Relaxed structures: TiN(001) on AlF3(10−10) (rhombohedral trifluoride structure)

The metal film is strained to fit the substrate, and the learned potential PET-MAD placed it. DFT then relaxed the substrate's upper half and the film's two nearest planes, with the rest of the film rigid.

The substrate's slab alone (24 Al and 72 F atoms), relaxed in r2SCAN+rVV10:
96
Lattice="-3.4455 8.9636 0 -11.6597 -4.4818 0 0 0 28.8657" pbc="T T F"
F -9.545 -3.097 5.5
F -11.268 1.385 5.5
F -5.054 2.615 5.503
F -6.777 7.097 5.503
F -7.877 0.176 6.797
F -1.625 1.316 6.797
F -9.6 4.658 6.797
F -3.348 5.798 6.797
Al -4.026 -1.445 6.904
F -11.884 -1.04 6.922
F -5.413 -0.468 6.921
Al -11.508 0.614 6.903
Al -5.748 3.037 6.904
F -13.607 3.442 6.922
F -7.136 4.014 6.921
Al -13.231 5.096 6.903
F -10.993 -3.19 7.902
F -12.716 1.292 7.902
F -6.192 1.727 7.905
F -7.915 6.209 7.905
F -3.051 -0.632 8.058
Al -6.809 -0.006 8.078
F -10.241 0.665 8.059
Al -0.953 2.166 8.077
F -4.774 3.85 8.058
Al -8.532 4.475 8.078
F -11.964 5.147 8.059
Al -2.676 6.647 8.077
F -7.124 -1.751 8.369
F -8.847 2.731 8.369
F -2.355 3.251 8.37
F -4.078 7.732 8.37
F -8.015 0.495 9.309
F -1.512 0.986 9.309
F -9.738 4.977 9.309
F -3.235 5.468 9.309
Al -7.773 -2.988 9.477
F -11.724 -1.414 9.477
Al -1.943 -0.747 9.477
F -5.545 -0.08 9.477
Al -9.496 1.494 9.477
F -13.446 3.068 9.477
Al -3.666 3.735 9.477
F -7.268 4.402 9.477
F -9.263 -2.014 9.749
F -4.12 2.014 9.749
F -10.985 2.468 9.749
F -5.843 6.496 9.749
F -3.296 -0.234 10.576
F -10.156 0.207 10.577
F -5.019 4.248 10.576
F -11.879 4.689 10.577
Al -10.622 -1.526 10.843
Al -4.802 0.741 10.843
Al -12.344 2.956 10.843
Al -6.525 5.223 10.842
F -7.008 -2.167 10.921
F -8.73 2.317 10.92
F -2.549 3.638 10.92
F -4.269 8.118 10.92
F -11.035 -3.254 11.027
F -12.76 1.228 11.027
F -6.267 1.747 11.028
F -7.992 6.226 11.029
F -11.915 -1.034 11.969
F -5.434 -0.49 11.968
F -13.636 3.448 11.971
F -7.155 3.992 11.97
Al -11.586 -4.424 12.289
F -9.497 -1.622 12.263
Al -13.31 0.059 12.287
F -4.033 1.56 12.269
Al -7.46 2.247 12.288
F -11.213 2.858 12.257
F -5.754 6.051 12.258
Al -9.182 6.73 12.291
F -8.068 0.507 12.465
F -1.54 0.95 12.459
F -9.786 4.989 12.477
F -3.264 5.434 12.468
F -7.133 -1.776 13.449
Al -8.541 -0.816 13.433
Al -2.778 1.614 13.436
F -2.389 3.269 13.441
Al -10.263 3.659 13.436
Al -4.507 6.094 13.431
F -4.108 7.75 13.447
F -12.612 0.908 13.55
F -8.856 2.703 13.451
F -10.888 -3.573 13.551
F -6.371 2.079 13.55
F -8.091 6.571 13.552
F -9.252 -0.406 14.827
F -3.003 0.84 14.839
F -10.987 4.061 14.824
F -4.768 5.302 14.816

The substrate's slab alone (24 Al and 72 F atoms), relaxed in r2SCAN+rVV10:
96
Lattice="-3.4455 8.9636 0 -11.6597 -4.4818 0 0 0 28.8657" pbc="T T F"
F -9.545 -3.097 5.5
F -11.268 1.385 5.5
F -5.054 2.615 5.503
F -6.777 7.097 5.503
F -7.877 0.176 6.797
F -1.625 1.316 6.797
F -9.6 4.658 6.797
F -3.348 5.798 6.797
Al -4.026 -1.445 6.904
F -11.884 -1.04 6.922
F -5.413 -0.468 6.921
Al -11.508 0.614 6.903
Al -5.748 3.037 6.904
F -13.607 3.442 6.922
F -7.136 4.014 6.921
Al -13.231 5.096 6.903
F -10.993 -3.19 7.902
F -12.716 1.292 7.902
F -6.192 1.727 7.905
F -7.915 6.209 7.905
F -3.051 -0.632 8.058
Al -6.809 -0.006 8.078
F -10.241 0.665 8.059
Al -0.953 2.166 8.077
F -4.774 3.85 8.058
Al -8.532 4.475 8.078
F -11.964 5.147 8.059
Al -2.676 6.647 8.077
F -7.124 -1.751 8.369
F -8.847 2.731 8.369
F -2.355 3.251 8.37
F -4.078 7.732 8.37
F -8.015 0.495 9.309
F -1.512 0.986 9.309
F -9.738 4.977 9.309
F -3.235 5.468 9.309
Al -7.773 -2.988 9.477
F -11.724 -1.414 9.477
Al -1.943 -0.747 9.477
F -5.545 -0.08 9.477
Al -9.496 1.494 9.477
F -13.446 3.068 9.477
Al -3.666 3.735 9.477
F -7.268 4.402 9.477
F -9.263 -2.014 9.749
F -4.12 2.014 9.749
F -10.985 2.468 9.749
F -5.843 6.496 9.749
F -3.298 -0.234 10.573
F -10.159 0.207 10.574
F -5.021 4.248 10.573
F -11.882 4.688 10.574
Al -10.625 -1.525 10.839
Al -4.804 0.74 10.839
Al -12.348 2.957 10.839
Al -6.527 5.221 10.839
F -7.009 -2.167 10.92
F -8.732 2.314 10.92
F -2.55 3.638 10.921
F -4.273 8.12 10.921
F -11.042 -3.253 11.027
F -12.764 1.229 11.027
F -6.271 1.743 11.029
F -7.993 6.225 11.029
F -11.916 -1.035 11.966
F -5.435 -0.489 11.967
F -13.639 3.447 11.966
F -7.158 3.993 11.967
Al -11.584 -4.424 12.291
F -9.495 -1.622 12.252
Al -13.307 0.058 12.291
F -4.03 1.567 12.253
Al -7.46 2.249 12.291
F -11.218 2.86 12.252
F -5.753 6.049 12.253
Al -9.182 6.731 12.291
F -8.068 0.511 12.48
F -1.541 0.941 12.48
F -9.791 4.993 12.48
F -3.264 5.423 12.48
F -7.135 -1.771 13.449
Al -8.546 -0.824 13.435
Al -2.79 1.614 13.435
F -8.858 2.711 13.449
F -2.378 3.263 13.448
Al -10.269 3.657 13.435
Al -4.513 6.096 13.435
F -4.101 7.745 13.448
F -10.879 -3.575 13.551
F -12.602 0.906 13.551
F -6.369 2.092 13.553
F -8.092 6.574 13.553
F -9.278 -0.428 14.821
F -3.067 0.842 14.828
F -11.001 4.053 14.821
F -4.79 5.324 14.828

The strained film alone (52 N and 52 Ti atoms), relaxed in r2SCAN+rVV10:
104
Lattice="-3.4455 8.9636 0 -11.6597 -4.4818 0 0 0 28.8657" pbc="T T F"
N -11.955 -3.351 16.977
N -9.53 -1.627 16.977
N -2.721 -0.593 16.977
N -7.104 0.096 16.977
N -11.487 0.786 16.977
N -4.678 1.82 16.977
N -9.061 2.51 16.977
N -13.444 3.199 16.977
N -2.253 3.544 16.977
N -6.635 4.233 16.977
N -11.018 4.923 16.977
N -4.21 5.957 16.977
N -8.592 6.647 16.977
Ti -9.764 -3.696 17.126
Ti -7.338 -1.972 17.126
Ti -11.721 -1.283 17.126
Ti -4.913 -0.249 17.126
Ti -9.295 0.441 17.126
Ti -13.678 1.13 17.126
Ti -2.487 1.475 17.126
Ti -6.87 2.165 17.126
Ti -11.252 2.854 17.126
Ti -4.444 3.888 17.126
Ti -8.827 4.578 17.126
Ti -6.401 6.302 17.126
Ti -3.975 8.026 17.126
N -9.764 -3.696 19.1
Ti -11.955 -3.351 19.122
N -7.338 -1.972 19.1
Ti -9.529 -1.628 19.122
N -11.721 -1.283 19.1
Ti -2.721 -0.593 19.122
N -4.912 -0.249 19.1
Ti -7.104 0.096 19.122
N -9.295 0.441 19.1
Ti -11.486 0.786 19.122
N -13.678 1.13 19.1
N -2.487 1.475 19.1
Ti -4.678 1.82 19.122
N -6.869 2.165 19.1
Ti -9.061 2.51 19.122
N -11.252 2.854 19.1
Ti -13.444 3.199 19.122
Ti -2.252 3.544 19.122
N -4.444 3.889 19.1
Ti -6.635 4.233 19.122
N -8.826 4.578 19.1
Ti -11.018 4.923 19.122
Ti -4.21 5.957 19.122
N -6.401 6.302 19.1
Ti -8.592 6.647 19.122
N -3.975 8.026 19.1
Ti -9.765 -3.696 21.216
N -11.956 -3.351 21.216
Ti -7.339 -1.972 21.216
N -9.53 -1.628 21.216
Ti -11.722 -1.283 21.216
N -2.722 -0.593 21.216
Ti -4.913 -0.249 21.216
N -7.105 0.096 21.216
Ti -9.296 0.441 21.216
N -11.488 0.786 21.216
Ti -13.679 1.131 21.216
Ti -2.488 1.475 21.216
N -4.679 1.82 21.216
Ti -6.87 2.165 21.216
N -9.062 2.51 21.216
Ti -11.253 2.854 21.216
N -13.445 3.199 21.216
N -2.254 3.544 21.216
Ti -4.445 3.889 21.216
N -6.636 4.233 21.216
Ti -8.828 4.578 21.216
N -11.019 4.923 21.216
N -4.211 5.957 21.216
Ti -6.402 6.302 21.216
N -8.593 6.647 21.216
Ti -3.976 8.026 21.216
N -9.765 -3.696 23.328
Ti -11.956 -3.351 23.328
N -7.339 -1.972 23.328
Ti -9.53 -1.628 23.328
N -11.722 -1.283 23.328
Ti -2.722 -0.593 23.328
N -4.913 -0.249 23.328
Ti -7.105 0.096 23.328
N -9.296 0.441 23.328
Ti -11.488 0.786 23.328
N -13.679 1.131 23.328
N -2.488 1.475 23.328
Ti -4.679 1.82 23.328
N -6.87 2.165 23.328
Ti -9.062 2.51 23.328
N -11.253 2.854 23.328
Ti -13.445 3.199 23.328
Ti -2.253 3.544 23.328
N -4.445 3.889 23.328
Ti -6.636 4.233 23.328
N -8.828 4.578 23.328
Ti -11.019 4.923 23.328
Ti -4.211 5.957 23.328
N -6.402 6.302 23.328
Ti -8.593 6.647 23.328
N -3.976 8.026 23.328
